Relaxed structures: In0.5625Ga0.4375As/In0.6875Al0.1875Ga0.125As0.8125Sb0.1875 on InP(001)

Each layer is strained to the substrate's lattice, and an alloy is one quasirandom cell.

Bulk In0.6875Al0.1875Ga0.125As0.8125Sb0.1875, strained in its (001) plane (3 Al, 13 As, 2 Ga, 11 In and 3 Sb atoms), relaxed in r2SCAN+rVV10:
32
Lattice="8.3226 0 0 0 8.3226 0 0 0 12.3798" pbc="T T T"
In 0.034 4.206 0.697
In 4.13 4.2 0.707
In 0.065 8.299 0.727
Al 4.083 8.299 0.696
As 2.185 8.304 2.207
As 2.077 4.166 2.334
Sb 6.147 8.248 2.323
Sb 6.251 4.253 2.49
In 2.097 2.012 3.856
In 2.098 6.296 3.861
In 6.234 2.022 4.082
Ga 6.233 6.318 4.063
As 4.206 6.364 5.445
As 8.283 6.365 5.426
As 0.058 1.949 5.538
As 4.105 1.956 5.556
In 0.05 4.187 6.908
In 4.107 4.191 6.899
Al 4.172 8.287 6.986
Ga 8.318 8.281 6.988
As 2.087 8.293 8.318
As 6.238 8.222 8.416
As 2.089 4.166 8.506
Sb 6.226 4.244 8.63
In 2.1 2.016 9.973
In 2.096 6.289 9.99
In 6.22 1.926 10.1
Al 6.221 6.4 10.098
As 8.258 6.284 11.467
As 0.038 2.065 11.573
As 4.215 6.373 11.556
As 4.119 1.972 11.663

A superlattice of the two layers (4 Al, 43 As, 14 Ga, 30 In and 5 Sb atoms), relaxed in r2SCAN:
96
Lattice="8.3226 0 0 0 8.3226 0 0 0 36.2837" pbc="T T T"
In 8.315 4.202 0.726
Ga 4.18 4.207 0.791
In 4.172 8.294 0.837
In 8.316 8.283 0.827
As 2.165 4.278 2.194
As 6.171 4.164 2.257
As 6.247 0.011 2.435
As 2.08 8.217 2.385
In 2.094 2.148 3.73
Ga 6.231 2.146 3.721
Ga 2.097 6.18 3.728
Ga 6.233 6.19 3.698
As 4.174 6.149 5.081
As 8.317 6.138 5.062
As 4.274 2.182 5.189
As 8.214 2.189 5.169
Ga 4.202 4.202 6.577
Ga 8.285 4.201 6.572
In 4.201 8.292 6.593
In 8.281 8.29 6.594
As 2.082 4.171 7.879
As 6.244 4.269 7.999
As 2.088 0.011 8.098
As 6.23 8.222 8.215
In 6.228 2.149 9.568
In 2.103 2.161 9.567
In 2.101 6.181 9.561
Ga 6.232 6.179 9.557
As 8.215 6.2 10.983
As 0.001 2.109 11.105
As 4.278 6.123 11.053
As 4.169 2.208 11.176
In 4.207 8.29 12.548
Ga 4.21 4.206 12.602
In 8.276 4.196 12.648
In 8.27 8.278 12.567
As 2.199 4.273 14.012
As 2.085 8.214 14.051
As 6.228 0.001 14.205
As 6.121 4.164 14.168
In 2.119 2.092 15.475
Ga 2.121 6.234 15.474
Ga 6.194 6.238 15.547
Ga 6.189 2.086 15.553
As 0.027 6.202 16.795
As 8.238 2.12 16.898
As 4.124 6.313 16.938
As 4.23 2.004 17.042
In 0.037 8.29 18.368
Al 4.098 8.29 18.406
In 0.036 4.196 18.477
In 4.121 4.191 18.508
As 2.16 0.003 19.876
Sb 6.158 8.213 20.031
As 2.068 4.141 20.108
Sb 6.254 4.26 20.256
In 2.091 1.983 21.597
In 2.09 6.318 21.56
In 6.237 1.994 21.791
Ga 6.234 6.323 21.812
As 4.191 6.369 23.163
As 8.291 6.367 23.151
As 0.048 1.939 23.264
As 4.113 1.945 23.276
In 0.047 4.183 24.628
In 4.107 4.187 24.616
Al 4.169 8.284 24.707
Ga 8.319 8.277 24.709
As 2.087 8.29 26.03
As 6.237 8.214 26.124
As 2.087 4.162 26.227
Sb 6.226 4.243 26.357
In 2.095 2.004 27.684
In 2.092 6.294 27.705
In 6.224 1.908 27.813
Al 6.225 6.41 27.815
As 8.258 6.318 29.189
As 0.039 2.028 29.292
As 4.216 6.391 29.259
As 4.116 1.948 29.362
In 0.033 4.202 30.733
In 4.136 4.195 30.736
Al 4.074 8.298 30.805
In 0.071 8.299 30.89
As 2.085 4.18 32.339
As 2.212 8.303 32.371
Sb 6.248 4.232 32.501
Sb 6.116 8.253 32.463
In 2.14 2.096 33.928
In 2.131 6.226 33.962
Ga 6.205 6.251 34.115
In 6.209 2.07 34.18
As 8.259 6.279 35.43
As 0.081 2.047 35.553
As 4.236 6.159 35.573
As 4.101 2.18 35.694
